Relaxed structures from a DFT study of the bcc Mo(110) / 7.1 F atoms per nm² / bcc Mo(110) junction

They can include metastable forms and reference structures, such as a clean host or a free molecule. Learned potentials proposed many of the starting structures, and made any amorphous part.

The stack (F4Mo77), relaxed in r2SCAN under constraints:
81
Lattice="7.7178 0 0 2.5726 7.2764 0 0 0 34" pbc="T T F"
Mo 3.859 0 6.5
Mo 1.286 0.91 6.5
Mo 6.432 1.819 6.5
Mo 3.859 2.729 6.5
Mo 1.286 3.638 6.5
Mo 6.432 4.548 6.5
Mo 3.859 5.457 6.5
Mo 9.004 6.367 6.5
Mo 0 0 8.728
Mo 5.145 0.91 8.728
Mo 2.573 1.819 8.728
Mo 7.718 2.729 8.728
Mo 5.145 3.638 8.728
Mo 2.573 4.548 8.728
Mo 7.718 5.457 8.728
Mo 5.145 6.367 8.728
Mo 6.437 1.807 10.935
Mo 6.437 4.536 10.933
Mo 3.847 0.005 10.968
Mo 1.281 0.927 10.964
Mo 3.856 2.742 10.98
Mo 8.998 3.652 10.967
Mo 3.847 5.472 10.952
Mo 8.995 6.38 10.983
Mo 5.165 3.598 13.088
Mo 5.178 6.346 13.055
Mo 7.647 0.064 13.194
Mo 5.133 0.954 13.213
Mo 2.535 1.885 13.206
Mo 7.675 2.783 13.197
Mo 2.488 4.546 13.218
Mo 7.72 5.498 13.211
F 4.278 4.839 14.54
F 1.771 0.183 14.628
Mo 3.91 0.114 15.415
Mo 6.434 1.897 15.42
Mo 8.887 3.631 15.425
Mo 8.938 6.413 15.372
Mo 3.81 2.749 15.472
F 5.838 5.355 16.21
F 3.343 6.164 16.3
Mo 5.112 0.981 17.627
Mo 2.54 1.908 17.637
Mo 7.681 2.769 17.641
Mo 5.11 3.647 17.644
Mo 2.467 4.565 17.617
Mo 7.691 5.498 17.629
Mo 7.612 0.133 17.755
Mo 5.064 6.507 17.786
Mo 3.792 0.084 19.871
Mo 1.206 1.02 19.906
Mo 6.353 1.93 19.902
Mo 3.8 2.817 19.853
Mo 8.946 3.731 19.868
Mo 6.379 4.636 19.867
Mo 3.801 5.544 19.885
Mo 8.947 6.463 19.859
Mo 7.649 0.106 22.114
Mo 5.077 1.013 22.106
Mo 2.504 1.921 22.112
Mo 7.643 2.834 22.119
Mo 5.072 3.743 22.116
Mo 2.502 4.647 22.099
Mo 7.647 5.555 22.111
Mo 5.075 6.468 22.113
Mo 3.788 0.106 24.339
Mo 1.215 1.016 24.339
Mo 6.36 1.926 24.339
Mo 3.788 2.835 24.339
Mo 8.933 3.745 24.339
Mo 6.36 4.654 24.339
Mo 3.788 5.564 24.339
Mo 8.933 6.473 24.339
Mo 7.647 0.106 26.567
Mo 5.074 1.016 26.567
Mo 2.501 1.926 26.567
Mo 7.647 2.835 26.567
Mo 5.074 3.745 26.567
Mo 2.501 4.654 26.567
Mo 7.647 5.564 26.567
Mo 5.074 6.473 26.567

The stack (F4Mo77), relaxed in r2SCAN under constraints:
81
Lattice="7.7178 0 0 2.5726 7.2764 0 0 0 34" pbc="T T F"
Mo 3.859 0 6.5
Mo 1.286 0.91 6.5
Mo 6.432 1.819 6.5
Mo 3.859 2.729 6.5
Mo 1.286 3.638 6.5
Mo 6.432 4.548 6.5
Mo 3.859 5.457 6.5
Mo 9.004 6.367 6.5
Mo 0 0 8.728
Mo 5.145 0.91 8.728
Mo 2.573 1.819 8.728
Mo 7.718 2.729 8.728
Mo 5.145 3.638 8.728
Mo 2.573 4.548 8.728
Mo 7.718 5.457 8.728
Mo 5.145 6.367 8.728
Mo 6.435 7.275 10.947
Mo 1.286 0.915 10.959
Mo 6.435 1.819 10.958
Mo 3.855 2.728 10.958
Mo 9.005 3.646 10.957
Mo 6.435 4.545 10.96
Mo 3.864 5.46 10.959
Mo 9.006 6.368 10.961
Mo 5.151 0.92 13.184
Mo 2.575 1.823 13.167
Mo 7.719 2.726 13.211
Mo 5.161 3.65 13.181
Mo 2.557 4.535 13.2
Mo 7.72 5.466 13.203
Mo 5.133 6.363 13.177
Mo 10.283 7.259 13.183
Mo 3.825 0.033 15.371
Mo 1.286 0.906 15.384
Mo 6.452 1.813 15.362
Mo 3.853 2.767 15.395
Mo 1.3 3.621 15.396
Mo 6.464 4.588 15.355
Mo 3.866 5.429 15.408
Mo 9.004 6.364 15.386
Mo 4.906 0.882 17.618
Mo 2.549 1.852 17.621
F 6.738 2.259 17.621
Mo 5.038 3.521 17.623
F 1.304 3.643 17.621
F 6.783 4.692 17.621
F 8.738 6.105 17.622
Mo 5.088 6.363 17.616
Mo 2.826 7.226 17.619
Mo 3.855 2.765 19.842
Mo 1.308 3.609 19.832
Mo 3.865 5.429 19.834
Mo 9.003 6.366 19.849
Mo 3.823 0.036 19.865
Mo 1.288 0.904 19.852
Mo 6.452 1.81 19.871
Mo 6.459 4.596 19.878
Mo 7.722 2.729 22.028
Mo 2.557 4.537 22.04
Mo 7.723 5.462 22.034
Mo 5.156 0.921 22.055
Mo 2.576 1.823 22.077
Mo 5.166 3.65 22.059
Mo 5.134 6.362 22.063
Mo 10.281 7.258 22.059
Mo 3.862 0.001 24.279
Mo 1.289 0.91 24.279
Mo 6.434 1.82 24.279
Mo 3.862 2.729 24.279
Mo 1.289 3.639 24.279
Mo 6.434 4.548 24.279
Mo 3.862 5.458 24.279
Mo 9.007 6.368 24.279
Mo 0.003 0.001 26.507
Mo 5.148 0.91 26.507
Mo 2.575 1.82 26.507
Mo 7.721 2.729 26.507
Mo 5.148 3.639 26.507
Mo 2.575 4.548 26.507
Mo 7.721 5.458 26.507
Mo 5.148 6.368 26.507

The stack (F4Mo80), relaxed in r2SCAN under constraints:
84
Lattice="7.7178 0 0 2.5726 7.2764 0 0 0 34" pbc="T T F"
Mo 3.859 0 6.5
Mo 1.286 0.91 6.5
Mo 6.432 1.819 6.5
Mo 3.859 2.729 6.5
Mo 1.286 3.638 6.5
Mo 6.432 4.548 6.5
Mo 3.859 5.457 6.5
Mo 9.004 6.367 6.5
Mo 0 0 8.728
Mo 5.145 0.91 8.728
Mo 2.573 1.819 8.728
Mo 7.718 2.729 8.728
Mo 5.145 3.638 8.728
Mo 2.573 4.548 8.728
Mo 7.718 5.457 8.728
Mo 5.145 6.367 8.728
Mo 3.858 0.004 10.944
Mo 6.439 4.539 10.946
Mo 3.85 5.462 10.948
Mo 1.287 0.915 10.962
Mo 6.436 1.822 10.961
Mo 3.867 2.725 10.957
Mo 9.004 3.646 10.953
Mo 9.003 6.361 10.954
Mo 5.135 0.902 13.191
Mo 2.567 1.844 13.166
Mo 7.692 2.754 13.225
Mo 5.131 3.685 13.194
Mo 2.584 4.515 13.189
Mo 7.724 5.47 13.174
Mo 5.171 6.318 13.155
Mo 2.592 7.27 13.198
Mo 1.33 0.713 15.237
Mo 6.379 7.216 15.214
Mo 6.299 2.039 15.35
Mo 4.005 2.911 15.442
Mo 8.92 3.81 15.419
Mo 9.14 6.2 15.398
Mo 3.879 5.463 15.616
Mo 6.475 4.611 15.657
F 2.184 2.274 16.478
F 5.757 0.395 16.622
F 7.795 1.431 16.815
F 3.564 0.663 17.201
Mo 5.154 3.725 18.12
Mo 7.783 5.387 18.141
Mo 2.626 4.694 18.152
Mo 5.157 6.287 18.188
Mo 7.712 2.941 18.374
Mo 2.694 7.223 18.39
Mo 5.267 1.041 18.575
Mo 2.591 1.954 18.586
Mo 3.94 0.063 20.532
Mo 1.348 0.985 20.53
Mo 3.888 2.861 20.542
Mo 9.032 3.777 20.535
Mo 6.474 4.662 20.512
Mo 3.941 5.51 20.512
Mo 9.086 6.428 20.508
Mo 6.486 1.937 20.553
Mo 0.05 0.092 22.762
Mo 5.199 1.007 22.762
Mo 2.626 1.919 22.761
Mo 7.778 2.828 22.761
Mo 5.207 3.741 22.772
Mo 2.629 4.653 22.766
Mo 7.765 5.552 22.761
Mo 5.192 6.461 22.759
Mo 3.916 0.097 24.989
Mo 1.344 1.007 24.989
Mo 6.489 1.916 24.989
Mo 3.916 2.826 24.989
Mo 1.344 3.735 24.989
Mo 6.489 4.645 24.989
Mo 3.916 5.555 24.989
Mo 9.061 6.464 24.989
Mo 0.057 0.097 27.217
Mo 5.202 1.007 27.217
Mo 2.63 1.916 27.217
Mo 7.775 2.826 27.217
Mo 5.202 3.735 27.217
Mo 2.63 4.645 27.217
Mo 7.775 5.555 27.217
Mo 5.202 6.464 27.217

One of the parted halves (F4Mo38), relaxed in r2SCAN with the first 16 atoms held:
42
Lattice="7.7178 0 0 2.5726 7.2764 0 0 0 34" pbc="T T F"
Mo 3.859 0 24.396
Mo 1.287 0.91 24.396
Mo 6.432 1.819 24.396
Mo 3.859 2.729 24.396
Mo 1.287 3.638 24.396
Mo 6.432 4.548 24.396
Mo 3.859 5.457 24.396
Mo 9.004 6.367 24.396
Mo 0 0 26.624
Mo 5.145 0.91 26.624
Mo 2.573 1.819 26.624
Mo 7.718 2.729 26.624
Mo 5.145 3.638 26.624
Mo 2.573 4.548 26.624
Mo 7.718 5.457 26.624
Mo 5.145 6.367 26.624
F 5.731 2.469 16.26
F 1.932 3.136 16.447
F 5.839 5.144 16.441
F 8.846 7.249 16.402
Mo 5.07 1.106 17.726
Mo 2.637 1.718 17.837
Mo 5.091 3.695 17.763
Mo 2.629 4.522 17.825
Mo 5.118 6.455 17.847
Mo 2.62 7.074 17.8
Mo 6.401 1.819 19.866
Mo 6.417 4.502 19.944
Mo 9.006 6.354 19.885
Mo 1.257 0.934 19.952
Mo 3.824 2.71 19.963
Mo 9.013 3.668 19.964
Mo 3.892 5.47 19.981
Mo 6.441 7.227 19.963
Mo 7.709 0.004 22.159
Mo 5.152 0.908 22.158
Mo 2.576 1.819 22.18
Mo 7.712 2.726 22.18
Mo 5.161 3.635 22.162
Mo 2.562 4.55 22.171
Mo 7.725 5.456 22.183
Mo 5.145 6.372 22.173

One of the parted halves (F4Mo46), relaxed in r2SCAN with the first 16 atoms held:
50
Lattice="7.7178 0 0 2.5726 7.2764 0 0 0 34" pbc="T T F"
Mo 3.859 0 6.5
Mo 1.286 0.91 6.5
Mo 6.432 1.819 6.5
Mo 3.859 2.729 6.5
Mo 1.286 3.638 6.5
Mo 6.432 4.548 6.5
Mo 3.859 5.457 6.5
Mo 9.004 6.367 6.5
Mo 0 0 8.728
Mo 5.145 0.91 8.728
Mo 2.573 1.819 8.728
Mo 7.718 2.729 8.728
Mo 5.145 3.638 8.728
Mo 2.573 4.548 8.728
Mo 7.718 5.457 8.728
Mo 5.145 6.367 8.728
Mo 3.86 0 10.943
Mo 1.283 0.906 10.943
Mo 6.432 1.82 10.966
Mo 3.855 2.729 10.959
Mo 9.001 3.633 10.952
Mo 6.432 4.551 10.958
Mo 3.862 5.456 10.958
Mo 8.999 6.366 10.966
Mo 7.707 0 13.196
Mo 5.153 0.913 13.198
Mo 2.572 1.819 13.172
Mo 7.715 2.723 13.178
Mo 5.165 3.638 13.194
Mo 2.558 4.546 13.184
Mo 7.72 5.457 13.175
Mo 5.147 6.372 13.182
Mo 1.259 0.934 15.403
Mo 3.823 2.709 15.389
Mo 9.014 3.67 15.393
Mo 6.416 4.501 15.41
Mo 3.895 5.468 15.373
Mo 6.445 7.229 15.394
Mo 6.397 1.816 15.492
Mo 9.016 6.361 15.471
Mo 2.616 1.718 17.508
Mo 2.636 4.516 17.528
Mo 5.127 6.445 17.503
Mo 2.623 7.088 17.547
Mo 5.07 1.089 17.618
Mo 5.082 3.687 17.592
F 1.929 3.141 18.906
F 5.843 5.134 18.912
F 8.848 7.246 18.947
F 5.676 2.456 19.108

One of the parted halves (Mo32), relaxed in r2SCAN with the first 16 atoms held:
32
Lattice="7.7178 0 0 2.5726 7.2764 0 0 0 34" pbc="T T F"
Mo 3.859 0 24.396
Mo 1.287 0.91 24.396
Mo 6.432 1.819 24.396
Mo 3.859 2.729 24.396
Mo 1.287 3.638 24.396
Mo 6.432 4.548 24.396
Mo 3.859 5.457 24.396
Mo 9.004 6.367 24.396
Mo 0 0 26.624
Mo 5.145 0.91 26.624
Mo 2.573 1.819 26.624
Mo 7.718 2.729 26.624
Mo 5.145 3.638 26.624
Mo 2.573 4.548 26.624
Mo 7.718 5.457 26.624
Mo 5.145 6.367 26.624
Mo 3.858 0 20.032
Mo 1.287 0.91 20.032
Mo 6.431 1.819 20.033
Mo 3.859 2.729 20.032
Mo 1.286 3.638 20.033
Mo 6.432 4.548 20.033
Mo 3.859 5.458 20.033
Mo 9.004 6.367 20.033
Mo 0 0 22.164
Mo 5.145 0.91 22.164
Mo 2.573 1.819 22.164
Mo 7.718 2.728 22.164
Mo 5.145 3.639 22.164
Mo 2.573 4.548 22.164
Mo 7.718 5.458 22.164
Mo 5.145 6.367 22.164

One of the parted halves (F4Mo38), relaxed in r2SCAN with the first 16 atoms held:
42
Lattice="7.7178 0 0 2.5726 7.2764 0 0 0 34" pbc="T T F"
Mo 3.859 0 24.396
Mo 1.287 0.91 24.396
Mo 6.432 1.819 24.396
Mo 3.859 2.729 24.396
Mo 1.287 3.638 24.396
Mo 6.432 4.548 24.396
Mo 3.859 5.457 24.396
Mo 9.004 6.367 24.396
Mo 0 0 26.624
Mo 5.145 0.91 26.624
Mo 2.573 1.819 26.624
Mo 7.718 2.729 26.624
Mo 5.145 3.638 26.624
Mo 2.573 4.548 26.624
Mo 7.718 5.457 26.624
Mo 5.145 6.367 26.624
F 5.744 2.468 16.265
F 1.933 3.137 16.448
F 5.843 5.145 16.442
F 8.843 7.245 16.403
Mo 5.07 1.106 17.726
Mo 2.638 1.718 17.836
Mo 5.093 3.695 17.763
Mo 2.629 4.523 17.825
Mo 5.118 6.456 17.847
Mo 2.62 7.074 17.8
Mo 6.401 1.818 19.867
Mo 6.417 4.502 19.944
Mo 9.007 6.355 19.885
Mo 1.257 0.934 19.952
Mo 3.824 2.71 19.962
Mo 9.013 3.668 19.964
Mo 3.892 5.47 19.98
Mo 6.441 7.227 19.963
Mo 7.709 0.004 22.159
Mo 5.152 0.908 22.158
Mo 2.577 1.819 22.18
Mo 7.712 2.727 22.18
Mo 5.161 3.635 22.162
Mo 2.562 4.551 22.171
Mo 7.725 5.456 22.183
Mo 5.145 6.372 22.173

One of the parted halves (F3Mo46), relaxed in r2SCAN with the first 16 atoms held:
49
Lattice="7.7178 0 0 2.5726 7.2764 0 0 0 34" pbc="T T F"
Mo 3.859 0 6.5
Mo 1.286 0.91 6.5
Mo 6.432 1.819 6.5
Mo 3.859 2.729 6.5
Mo 1.286 3.638 6.5
Mo 6.432 4.548 6.5
Mo 3.859 5.457 6.5
Mo 9.004 6.367 6.5
Mo 0 0 8.728
Mo 5.145 0.91 8.728
Mo 2.573 1.819 8.728
Mo 7.718 2.729 8.728
Mo 5.145 3.638 8.728
Mo 2.573 4.548 8.728
Mo 7.718 5.457 8.728
Mo 5.145 6.367 8.728
Mo 3.862 0.002 10.943
Mo 1.284 0.908 10.943
Mo 6.436 1.82 10.964
Mo 3.854 2.728 10.958
Mo 1.286 3.636 10.956
Mo 6.432 4.55 10.956
Mo 3.863 5.458 10.958
Mo 8.999 6.366 10.964
Mo 7.711 0.002 13.195
Mo 5.151 0.907 13.195
Mo 2.576 1.818 13.183
Mo 7.714 2.722 13.181
Mo 5.163 3.639 13.184
Mo 2.555 4.546 13.184
Mo 7.721 5.463 13.181
Mo 5.142 6.368 13.183
Mo 1.26 0.928 15.42
Mo 3.819 2.716 15.374
Mo 1.3 3.677 15.403
Mo 6.418 4.508 15.403
Mo 3.899 5.47 15.374
Mo 6.457 7.257 15.421
Mo 6.415 1.828 15.466
Mo 9.021 6.357 15.466
Mo 2.64 1.722 17.542
Mo 5.088 3.662 17.522
Mo 2.629 4.522 17.522
Mo 5.077 6.463 17.543
Mo 5.085 1.076 17.554
Mo 2.631 7.11 17.553
F 1.915 3.168 18.917
F 5.803 5.017 18.916
F 6.428 0.449 19.02

One of the parted halves (FMo32), relaxed in r2SCAN with the first 16 atoms held:
33
Lattice="7.7178 0 0 2.5726 7.2764 0 0 0 34" pbc="T T F"
Mo 3.859 0 24.396
Mo 1.287 0.91 24.396
Mo 6.432 1.819 24.396
Mo 3.859 2.729 24.396
Mo 1.287 3.638 24.396
Mo 6.432 4.548 24.396
Mo 3.859 5.457 24.396
Mo 9.004 6.367 24.396
Mo 0 0 26.624
Mo 5.145 0.91 26.624
Mo 2.573 1.819 26.624
Mo 7.718 2.729 26.624
Mo 5.145 3.638 26.624
Mo 2.573 4.548 26.624
Mo 7.718 5.457 26.624
Mo 5.145 6.367 26.624
F 7.298 6.045 18.56
Mo 3.819 0.06 20.013
Mo 1.3 0.875 20.031
Mo 6.443 1.867 20.042
Mo 3.885 2.708 20.031
Mo 1.341 3.561 20.047
Mo 6.446 4.494 19.985
Mo 3.808 5.464 20.042
Mo 9.047 6.333 19.986
Mo 7.719 5.456 22.141
Mo 5.147 0.898 22.151
Mo 2.569 1.823 22.183
Mo 7.717 2.724 22.165
Mo 5.148 3.63 22.172
Mo 2.579 4.55 22.166
Mo 5.158 6.363 22.152
Mo 2.58 7.271 22.173
